Relaxed point defects in Y2MgCo2 (Immm)

Each is one defect in a periodic cell, named by the atoms that it adds and removes. Nearby atoms may have rearranged, and its site needn't be the most stable one. Unless it was free, the lattice is the bulk crystal's, which may come from another functional.

One Y vacancy (Co20Mg10Y19), relaxed in r2SCAN:
49
Lattice="2.0536 -8.5128 4.1899 -4.1967 5.6536 8.3799 -12.6795 5.5889 0" pbc="T T T"
Y -10.578 2.795 1.726
Y -6.341 2.797 1.722
Y -8.466 -0.058 2.458
Y -4.314 -0.032 2.497
Co -10.615 -1.188 4.045
Co -6.414 -4.615 4.226
Co -2.14 -4.58 4.176
Mg -4.286 -2.877 4.182
Co -6.44 -1.185 4.228
Co -10.585 1.03 4.178
Co -6.38 1.033 4.22
Co -2.205 1.115 4.231
Mg -12.68 2.79 4.186
Mg -8.431 2.775 4.202
Mg -4.238 2.81 4.193
Co -6.31 4.548 4.185
Mg -8.544 -2.912 4.252
Co -2.233 -1.158 4.26
Co -10.444 4.473 4.273
Y -12.671 5.588 5.763
Y -0.032 -5.7 5.919
Y -8.504 -0.111 5.939
Y -4.24 -0.028 5.923
Y -8.38 5.634 5.952
Y -2.147 -2.843 6.625
Y -14.751 8.4 6.628
Y -6.335 -2.886 6.697
Y -10.549 2.777 6.657
Y -6.354 2.796 6.671
Co -4.188 3.938 8.223
Co -12.688 1.627 8.331
Co -12.676 3.853 8.325
Mg -10.572 5.609 8.343
Co -4.225 -1.744 8.393
Mg -10.589 -0.125 8.362
Mg -6.344 -0.028 8.399
Co -8.467 1.676 8.407
Co -4.209 1.728 8.404
Mg -14.765 5.585 8.358
Co -12.665 7.334 8.355
Co -8.366 -1.763 8.489
Co -8.405 3.898 8.452
Mg -6.261 5.65 8.469
Co -8.413 7.364 8.451
Y -2.123 -2.852 10.054
Y -10.618 2.755 10.107
Y -6.303 2.849 10.134
Y -8.462 -0.065 10.844
Y -4.24 -0.019 10.848

One Mg vacancy (Co20Mg9Y20, net moment 0.1 μB), relaxed in r2SCAN:
49
Lattice="2.0536 -8.5128 4.1899 -4.1967 5.6536 8.3799 -12.6795 5.5889 0" pbc="T T T"
Y -10.583 2.758 1.697
Y -6.351 2.805 1.704
Y -8.481 -0.06 2.493
Y -4.257 -0.02 2.475
Y -12.67 5.566 2.486
Co -6.396 -4.621 4.161
Co -2.154 -4.6 4.186
Mg -8.505 -2.908 4.19
Mg -4.274 -2.881 4.171
Co -10.614 -1.194 4.219
Co -6.4 -1.162 4.212
Co -2.112 -1.197 4.182
Co -10.588 1.022 4.215
Co -2.192 1.005 4.182
Co -6.378 1.052 4.216
Mg -12.694 2.718 4.204
Mg -8.466 2.771 4.202
Mg -4.247 2.808 4.189
Co -10.59 4.427 4.197
Co -6.343 4.528 4.187
Y -4.232 -0.029 5.91
Y -12.675 5.581 5.887
Y -8.442 5.634 5.914
Y 0.014 -5.696 5.982
Y -8.553 -0.068 5.992
Y -14.708 8.419 6.577
Y -6.392 -2.883 6.662
Y -2.14 -2.872 6.656
Y -10.585 2.77 6.683
Y -6.349 2.791 6.66
Co -8.43 -1.876 8.382
Co -4.239 -1.766 8.383
Mg -6.334 -0.046 8.38
Co -12.777 1.714 8.377
Co -4.203 1.71 8.354
Co -8.39 1.757 8.387
Co -12.671 3.924 8.373
Co -4.181 3.924 8.358
Co -8.469 3.959 8.388
Mg -14.795 5.58 8.368
Mg -10.567 5.633 8.366
Mg -6.307 5.643 8.399
Co -12.672 7.329 8.355
Co -8.427 7.362 8.384
Y -2.136 -2.868 10.098
Y -10.591 2.784 10.084
Y -6.325 2.782 10.095
Y -8.542 -0.055 10.778
Y -4.23 -0.042 10.865

One Co vacancy (Co19Mg10Y20, net moment 1.1 μB), relaxed in r2SCAN:
49
Lattice="2.0536 -8.5128 4.1899 -4.1967 5.6536 8.3799 -12.6795 5.5889 0" pbc="T T T"
Y -10.579 2.745 1.735
Y -6.336 2.797 1.717
Y -8.46 -0.043 2.449
Y -4.23 -0.035 2.449
Y -12.672 5.527 2.511
Co -2.068 1.081 4.147
Co -6.386 -4.649 4.191
Co -2.141 -4.6 4.19
Mg -8.53 -2.937 4.191
Mg -4.281 -2.878 4.179
Mg -0.029 -2.852 4.2
Co -6.437 -1.167 4.19
Co -2.138 -1.133 4.182
Co -6.342 1.047 4.178
Co -10.577 1.13 4.197
Mg -8.443 2.78 4.188
Mg -4.217 2.787 4.174
Co -10.586 4.501 4.205
Co -6.32 4.525 4.19
Y -0.059 -5.656 5.922
Y -8.465 -0.038 5.929
Y -4.247 -0.049 5.909
Y -12.68 5.582 5.932
Y -8.41 5.619 5.926
Y -2.156 -2.86 6.642
Y -10.572 2.765 6.65
Y -14.774 8.392 6.646
Y -6.412 -2.89 6.652
Y -6.326 2.776 6.651
Co -8.511 -1.794 8.361
Co -4.221 -1.773 8.412
Mg -10.604 -0.083 8.365
Mg -6.368 -0.064 8.383
Co -12.74 1.625 8.362
Co -4.237 1.623 8.39
Co -8.465 1.661 8.378
Co -12.704 3.843 8.401
Co -4.199 3.834 8.381
Co -8.449 3.869 8.375
Mg -14.792 5.557 8.398
Mg -10.545 5.6 8.376
Mg -6.305 5.59 8.384
Co -12.656 7.308 8.381
Co -8.375 7.35 8.375
Y -2.137 -2.931 10.062
Y -10.606 2.762 10.106
Y -6.344 2.776 10.108
Y -8.486 -0.072 10.836
Y -4.256 -0.014 10.843
